Relaxed structures: P6/mmm CoSn(10-10) on Fm-3m TaN(100)

3 cells of CoSn(10-10) on 7 of TaN(100), with [1-21-3] along [01-3]; the film is strained by +4.0% and −1.0% in the plane and −0.7% along its normal. The learned potential PET-MAD placed the film on the substrate, for up to three pairs of terminations. DFT then relaxed up to 6 Å on each side of the interface, with the rest of the substrate held and the rest of the film rigid, and the same atoms of each slab alone.

The interface (27 Co, 42 N, 27 Sn and 42 Ta atoms), relaxed in r2SCAN+rVV10:
138
Lattice="3.1032 6.2063 0 -9.3095 3.1032 0 0 0 40.32" pbc="T T F"
N -6.484 3.003 7.305
N -3.381 3.003 7.305
N -0.277 3.003 7.305
N -6.484 6.106 7.305
N -3.381 6.106 7.305
N -0.277 6.106 7.305
N 2.826 6.106 7.305
Ta -1.831 1.448 7.666
Ta -8.037 4.551 7.666
Ta -4.934 4.551 7.666
Ta -1.831 4.551 7.666
Ta 1.272 4.551 7.666
Ta -4.934 7.654 7.666
Ta -1.831 7.654 7.666
Ta -6.444 3.025 9.591
Ta -3.341 3.025 9.591
Ta -0.238 3.025 9.591
Ta -6.444 6.128 9.591
Ta -3.341 6.128 9.591
Ta -0.238 6.128 9.591
Ta 2.865 6.128 9.591
N -1.789 1.476 9.842
N -7.995 4.58 9.842
N -4.892 4.58 9.842
N -1.789 4.58 9.842
N 1.314 4.58 9.842
N -4.892 7.683 9.842
N -1.789 7.683 9.842
N -6.507 3.011 11.846
N -3.404 3.011 11.846
N -0.301 3.011 11.846
N -6.507 6.114 11.846
N -3.404 6.114 11.846
N -0.301 6.114 11.846
N 2.802 6.114 11.846
Ta -1.844 1.462 12.057
Ta -8.05 4.565 12.057
Ta -4.947 4.565 12.057
Ta -1.844 4.565 12.057
Ta 1.259 4.565 12.057
Ta -4.947 7.668 12.057
Ta -1.844 7.668 12.057
Ta -6.192 3.084 14.043
Ta -3.079 3.082 14.049
Ta 0.052 3.147 14.005
Ta -6.179 6.248 14.046
Ta -3.07 6.248 14.012
Ta 0.031 6.203 14.049
Ta -6.186 9.283 14.058
N -4.623 1.56 14.337
N -1.506 1.565 14.279
N -7.743 4.653 14.284
N -4.646 4.659 14.264
N -1.557 4.661 14.279
N 1.567 4.656 14.422
N -4.643 7.753 14.434
N -0.093 3.111 16.241
N -3.095 6.096 16.237
N -3.162 3.066 16.309
N -0.059 6.198 16.282
N -6.271 3.141 16.439
N -6.247 6.123 16.369
N -6.217 9.256 16.436
Ta -1.632 1.521 16.48
Ta -1.539 4.56 16.512
Ta -7.973 4.705 16.462
Ta -4.652 4.697 16.455
Ta -1.728 7.67 16.527
Ta 1.52 4.606 16.613
Ta -4.651 7.672 16.618
Ta 0.021 3.11 18.546
N -7.755 4.566 18.496
N -4.641 4.593 18.536
Ta -3.199 6.301 18.541
N -4.555 1.585 18.622
N -1.602 1.652 18.585
N -1.68 4.589 18.589
Ta 0.048 6.148 18.556
Ta -6.336 6.296 18.644
Ta -6.137 3.028 18.685
Ta 2.959 6.077 18.666
N -4.751 7.795 18.926
Ta -3.147 3.09 19.188
N 1.473 4.604 19.181
Co -4.391 8.16 20.75
Co 0.993 4.203 20.942
Sn -8.022 4.657 21.141
Sn -3.661 5.616 21.31
Sn 0.263 6.808 21.34
Co -3.249 3.116 21.368
Sn -5.467 2.57 22.265
Sn -1.092 3.664 22.393
Sn -6.34 7.754 22.447
Co -7.658 3.341 23.314
Co -4.054 7.03 23.342
Co 1.13 2.886 23.365
Co 0.655 5.394 23.368
Co -3.056 1.863 23.491
Co -3.455 4.386 23.492
Sn -0.682 1.054 24.069
Sn -5.841 5.147 24.054
Sn -1.706 6.239 24.098
Sn 0.882 4.139 25.619
Co -7.912 4.655 25.555
Co -3.799 5.73 25.592
Co 0.373 6.701 25.602
Sn -4.293 8.29 25.602
Sn -3.264 3.112 25.668
Sn -0.675 1.04 27.095
Sn -5.847 5.178 27.095
Sn -1.709 6.212 27.095
Co -3.002 1.816 27.839
Co 1.136 2.85 27.839
Co -7.656 3.368 27.839
Co -3.519 4.402 27.839
Co 0.619 5.437 27.839
Co -4.036 6.988 27.839
Sn -5.331 2.591 28.62
Sn -1.193 3.626 28.62
Sn -6.365 7.763 28.62
Sn -7.911 4.663 30.025
Sn -3.773 5.698 30.025
Sn 0.364 6.732 30.025
Co -3.264 3.112 30.113
Co 0.874 4.146 30.113
Co -4.298 8.284 30.113
Sn -5.332 2.592 31.712
Sn -1.195 3.627 31.712
Sn -6.367 7.764 31.712
Co -2.972 1.756 32.199
Co 1.165 2.79 32.199
Co -7.693 3.43 32.2
Co -3.556 4.465 32.2
Co 0.582 5.499 32.2
Co -4.007 6.928 32.199
Sn -0.678 1.042 33.092
Sn -5.85 5.179 33.092
Sn -1.713 6.214 33.092

The strained slab of P6/mmm CoSn(10-10) alone (27 Co and 27 Sn atoms), relaxed in r2SCAN+rVV10:
54
Lattice="3.1032 6.2063 0 -9.3095 3.1032 0 0 0 25.6" pbc="T T F"
Sn -7.991 4.518 6.846
Sn -3.853 5.552 6.846
Sn 0.284 6.586 6.846
Co -3.337 2.966 6.856
Co 0.801 4 6.856
Co -4.371 8.138 6.856
Sn -5.405 2.449 8.1
Sn -1.268 3.483 8.1
Sn -6.439 7.62 8.099
Co -3.095 1.699 9.056
Co 1.043 2.733 9.056
Co -7.715 3.199 9.056
Co -3.577 4.233 9.056
Co 0.56 5.267 9.056
Co -4.13 6.871 9.056
Sn -0.75 0.897 9.742
Sn -5.922 5.035 9.742
Sn -1.784 6.069 9.742
Sn -3.336 2.965 11.289
Sn 0.802 3.999 11.289
Co -7.99 4.517 11.264
Co -3.852 5.552 11.264
Co 0.285 6.586 11.264
Sn -4.37 8.137 11.289
Sn -0.749 0.895 12.769
Sn -5.92 5.032 12.769
Sn -1.783 6.067 12.769
Co -3.075 1.671 13.513
Co 1.062 2.705 13.513
Co -7.73 3.223 13.513
Co -3.592 4.257 13.513
Co 0.545 5.291 13.513
Co -4.11 6.842 13.513
Sn -5.405 2.446 14.294
Sn -1.267 3.481 14.294
Sn -6.439 7.618 14.294
Sn -7.985 4.518 15.699
Sn -3.847 5.553 15.699
Sn 0.29 6.587 15.699
Co -3.338 2.966 15.787
Co 0.8 4.001 15.787
Co -4.372 8.138 15.787
Sn -5.406 2.447 17.386
Sn -1.268 3.482 17.386
Sn -6.44 7.619 17.386
Co -3.046 1.611 17.873
Co 1.092 2.645 17.873
Co -7.767 3.285 17.874
Co -3.629 4.319 17.874
Co 0.508 5.354 17.874
Co -4.08 6.782 17.873
Sn -0.752 0.896 18.766
Sn -5.924 5.034 18.766
Sn -1.787 6.068 18.766

The interface (27 Co, 42 N, 27 Sn and 42 Ta atoms), relaxed in r2SCAN+rVV10:
138
Lattice="3.1032 6.2063 0 -9.3095 3.1032 0 0 0 40.32" pbc="T T F"
N -6.484 3.003 7.404
N -3.381 3.003 7.404
N -0.277 3.003 7.404
N -6.484 6.106 7.404
N -3.381 6.106 7.404
N -0.277 6.106 7.404
N 2.826 6.106 7.404
Ta -1.831 1.448 7.765
Ta -8.037 4.551 7.765
Ta -4.934 4.551 7.765
Ta -1.831 4.551 7.765
Ta 1.272 4.551 7.765
Ta -4.934 7.654 7.765
Ta -1.831 7.654 7.765
Ta -6.444 3.025 9.69
Ta -3.341 3.025 9.69
Ta -0.238 3.025 9.69
Ta -6.444 6.128 9.69
Ta -3.341 6.128 9.69
Ta -0.238 6.128 9.69
Ta 2.865 6.128 9.69
N -1.789 1.476 9.941
N -7.995 4.58 9.941
N -4.892 4.58 9.941
N -1.789 4.58 9.941
N 1.314 4.58 9.941
N -4.892 7.683 9.941
N -1.789 7.683 9.941
N -6.507 3.011 11.945
N -3.404 3.011 11.945
N -0.301 3.011 11.945
N -6.507 6.114 11.945
N -3.404 6.114 11.945
N -0.301 6.114 11.945
N 2.802 6.114 11.945
Ta -1.844 1.462 12.156
Ta -8.05 4.565 12.156
Ta -4.947 4.565 12.156
Ta -1.844 4.565 12.156
Ta 1.259 4.565 12.156
Ta -4.947 7.668 12.156
Ta -1.844 7.668 12.156
Ta -9.25 3.128 14.112
Ta -6.168 3.122 14.149
Ta -3.073 3.097 14.112
Ta -6.161 6.225 14.148
Ta -3.086 6.218 14.148
Ta 0.03 3.109 14.153
Ta 0.032 6.196 14.152
N -1.527 1.544 14.426
N -4.641 1.554 14.417
N -7.714 4.67 14.428
N -1.542 4.66 14.395
N 1.593 4.657 14.391
N -4.625 7.778 14.449
N -4.635 4.664 14.45
N -0.045 0.043 16.358
N -3.138 2.988 16.357
N 0.005 3.139 16.432
N -0.09 6.141 16.428
N -6.205 6.187 16.417
N -3.131 6.206 16.412
N -6.223 3.091 16.456
Ta -1.714 4.569 16.608
Ta 1.595 4.697 16.617
Ta -1.597 1.52 16.655
Ta -7.836 4.609 16.661
Ta -4.622 4.565 16.686
Ta -4.766 7.77 16.677
Ta -1.567 7.757 16.668
Ta -3.143 3.151 18.64
N 1.655 4.483 18.649
N -1.638 4.776 18.637
Ta -6.15 9.209 18.639
Ta -0.111 3.011 18.664
N -7.648 4.678 18.741
Ta 0.109 6.241 18.663
N -1.657 7.691 18.739
N -4.712 4.769 18.769
N -4.595 7.595 18.765
N -1.544 1.522 18.917
Ta -6.213 3.08 19.396
Ta -6.294 6.1 19.56
Ta -3.013 6.266 19.554
Sn 0.005 4.631 21.146
Sn -4.079 3.565 21.321
Sn -5.232 8.804 21.32
Co -6.392 4.421 21.667
Co -2.376 5.481 21.741
Co -2.912 7.952 21.66
Co -6.93 6.885 21.756
Co -1.785 2.875 21.895
Co 1.783 6.391 21.906
Sn 0.53 2.069 22.51
Sn -4.652 6.186 22.536
Sn -0.531 7.194 22.51
Co -1.552 1.53 24.031
Sn -6.206 3.08 24.035
Co -6.726 5.631 24.028
Co -2.582 6.733 24.024
Sn -2.063 4.134 24.089
Sn 2.063 5.127 24.091
Sn 0.519 2.039 25.523
Sn -4.654 6.182 25.529
Sn -0.518 7.221 25.523
Co -1.81 2.82 26.285
Co -6.465 4.372 26.285
Co -2.327 5.407 26.285
Co 1.81 6.441 26.285
Co -6.982 6.958 26.285
Co -2.845 7.992 26.285
Sn -4.138 3.595 27.029
Sn -0.001 4.63 27.029
Sn -5.173 8.767 27.029
Sn -1.55 1.531 28.511
Co -6.208 3.083 28.523
Co -2.07 4.117 28.523
Co 2.067 5.152 28.523
Sn -6.722 5.668 28.511
Sn -2.584 6.703 28.511
Sn -4.14 3.599 30.044
Sn -0.003 4.634 30.044
Sn -5.175 8.771 30.044
Co -1.8 2.799 30.745
Co -6.481 4.399 30.744
Co -2.344 5.434 30.744
Co 1.794 6.468 30.744
Co -6.972 6.936 30.745
Co -2.834 7.971 30.745
Sn 0.512 2.045 31.646
Sn -4.66 6.183 31.646
Sn -0.522 7.217 31.646
Co -1.559 1.532 32.907
Co -6.731 5.669 32.907
Co -2.594 6.704 32.907
Sn -6.208 3.085 32.963
Sn -2.07 4.12 32.963
Sn 2.067 5.154 32.963

The strained slab of P6/mmm CoSn(10-10) alone (27 Co and 27 Sn atoms), relaxed in r2SCAN+rVV10:
54
Lattice="3.1032 6.2063 0 -9.3095 3.1032 0 0 0 25.6" pbc="T T F"
Sn -4.345 3.525 6.937
Sn -0.207 4.56 6.936
Sn -5.378 8.697 6.937
Co -2.042 2.824 7.736
Co -6.647 4.228 7.737
Co -2.509 5.262 7.737
Co 1.628 6.295 7.736
Co -7.214 6.96 7.737
Co -3.076 7.995 7.736
Sn 0.31 1.974 8.211
Sn -4.861 6.111 8.211
Sn -0.724 7.146 8.211
Co -1.758 1.456 9.798
Co -6.93 5.594 9.798
Co -2.793 6.628 9.798
Sn -6.413 3.008 9.924
Sn -2.276 4.042 9.924
Sn 1.862 5.076 9.924
Sn 0.311 1.973 11.307
Sn -4.861 6.11 11.307
Sn -0.723 7.145 11.307
Co -2.016 2.748 12.09
Co -6.671 4.3 12.09
Co -2.533 5.335 12.09
Co 1.604 6.369 12.09
Co -7.188 6.886 12.09
Co -3.051 7.92 12.09
Sn -4.344 3.524 12.834
Sn -0.207 4.558 12.834
Sn -5.379 8.696 12.834
Sn -1.756 1.459 14.317
Co -6.414 3.011 14.328
Co -2.276 4.045 14.328
Co 1.861 5.08 14.328
Sn -6.928 5.596 14.317
Sn -2.79 6.631 14.317
Sn -4.346 3.527 15.849
Sn -0.209 4.562 15.849
Sn -5.381 8.699 15.849
Co -6.687 4.327 16.549
Co -2.55 5.362 16.549
Co 1.588 6.396 16.549
Co -2.006 2.727 16.55
Co -7.178 6.864 16.55
Co -3.04 7.899 16.55
Sn 0.306 1.973 17.451
Sn -4.866 6.111 17.451
Sn -0.728 7.145 17.451
Co -1.765 1.46 18.713
Co -6.937 5.597 18.713
Co -2.8 6.632 18.713
Sn -6.414 3.013 18.768
Sn -2.276 4.048 18.768
Sn 1.861 5.082 18.768
